Relaxed structures: In(101) on Ta-ended TaN(10−11) (tungsten carbide structure)

The metal film is strained to fit the substrate, and the learned potential PET-MAD placed it. DFT then relaxed the substrate's upper half and the film's two nearest planes, with the rest of the film rigid.

The strained film alone (24 In atoms), relaxed in r2SCAN+rVV10:
24
Lattice="2.0189 -5.4745 0 9.2614 2.7372 0 0 0 29.6266" pbc="T T F"
In 2.248 -2.854 15.787
In 5.395 -1.991 15.815
In 8.445 -1.073 15.85
In 2.839 0.336 15.798
In 5.936 1.222 15.825
In 9.009 2.119 15.829
In 2.071 -2.795 18.828
In 5.162 -1.896 18.843
In 2.549 0.39 18.812
In 5.644 1.286 18.837
In 8.728 2.21 18.827
In 8.247 -0.98 18.855
In 3.584 -2.099 21.564
In 6.671 -1.187 21.564
In 9.758 -0.274 21.564
In 1.031 0.182 21.564
In 4.118 1.095 21.564
In 7.205 2.007 21.564
In 4.191 -3.746 24.264
In 7.279 -2.834 24.264
In 10.366 -1.922 24.264
In 1.638 -1.465 24.264
In 4.726 -0.553 24.264
In 7.813 0.359 24.264

The substrate's slab alone (25 N and 25 Ta atoms), relaxed in r2SCAN+rVV10:
50
Lattice="2.0189 -5.4745 0 9.2614 2.7372 0 0 0 29.6266" pbc="T T F"
N 4.024 -3.107 5.5
N 8.132 -3.107 5.5
N 0.96 -0.37 5.5
N 5.068 -0.37 5.5
N 9.177 -0.37 5.5
Ta 2.152 -3.96 5.764
Ta 6.26 -3.96 5.764
Ta 3.196 -1.223 5.764
Ta 7.305 -1.223 5.764
Ta 8.35 1.514 5.764
N 2.121 -2.38 7.324
N 6.229 -2.38 7.324
N 10.338 -2.38 7.324
N 3.166 0.358 7.324
N 7.274 0.358 7.324
Ta 4.169 -3.16 7.636
Ta 8.277 -3.16 7.636
Ta 1.105 -0.423 7.636
Ta 5.213 -0.423 7.636
Ta 9.322 -0.423 7.636
N 3.169 -4.346 9.235
N 4.214 -1.608 9.235
N 8.322 -1.608 9.235
N 5.259 1.129 9.235
N 9.367 1.129 9.235
Ta 2.16 -2.392 9.552
Ta 6.268 -2.392 9.552
Ta 10.376 -2.392 9.552
Ta 3.204 0.345 9.552
Ta 7.313 0.345 9.552
N 5.274 -3.58 11.167
N 2.211 -0.843 11.167
N 6.319 -0.843 11.167
N 10.427 -0.843 11.167
N 7.364 1.894 11.167
Ta 3.21 -4.36 11.458
Ta 4.254 -1.623 11.458
Ta 8.363 -1.623 11.458
Ta 5.299 1.114 11.458
Ta 9.407 1.114 11.458
N 3.295 -2.825 12.994
N 7.404 -2.825 12.994
N 0.232 -0.087 12.994
N 4.34 -0.087 12.994
N 8.448 -0.087 12.994
Ta 5.294 -3.588 13.332
Ta 2.231 -0.85 13.332
Ta 6.339 -0.85 13.332
Ta 10.447 -0.85 13.332
Ta 7.384 1.887 13.332

The strained film alone (24 In atoms), relaxed in r2SCAN+rVV10:
24
Lattice="2.0189 -5.4745 0 9.2614 2.7372 0 0 0 29.6266" pbc="T T F"
In 2.533 -5.184 15.651
In 5.62 -4.272 15.651
In 8.707 -3.359 15.651
In 3.067 -1.991 15.651
In 6.154 -1.078 15.651
In 9.241 -0.166 15.651
In 3.629 -3.638 18.381
In 6.716 -2.725 18.381
In 9.804 -1.813 18.381
In 1.076 -1.357 18.381
In 4.163 -0.444 18.381
In 7.251 0.468 18.381
In 1.709 -3.085 21
In 4.796 -2.172 21
In 7.883 -1.26 21
In 2.243 0.109 21
In 5.33 1.021 21
In 8.417 1.933 21
In 2.316 -4.732 23.699
In 5.403 -3.82 23.699
In 8.49 -2.907 23.699
In 2.85 -1.539 23.699
In 5.937 -0.627 23.699
In 9.025 0.286 23.699
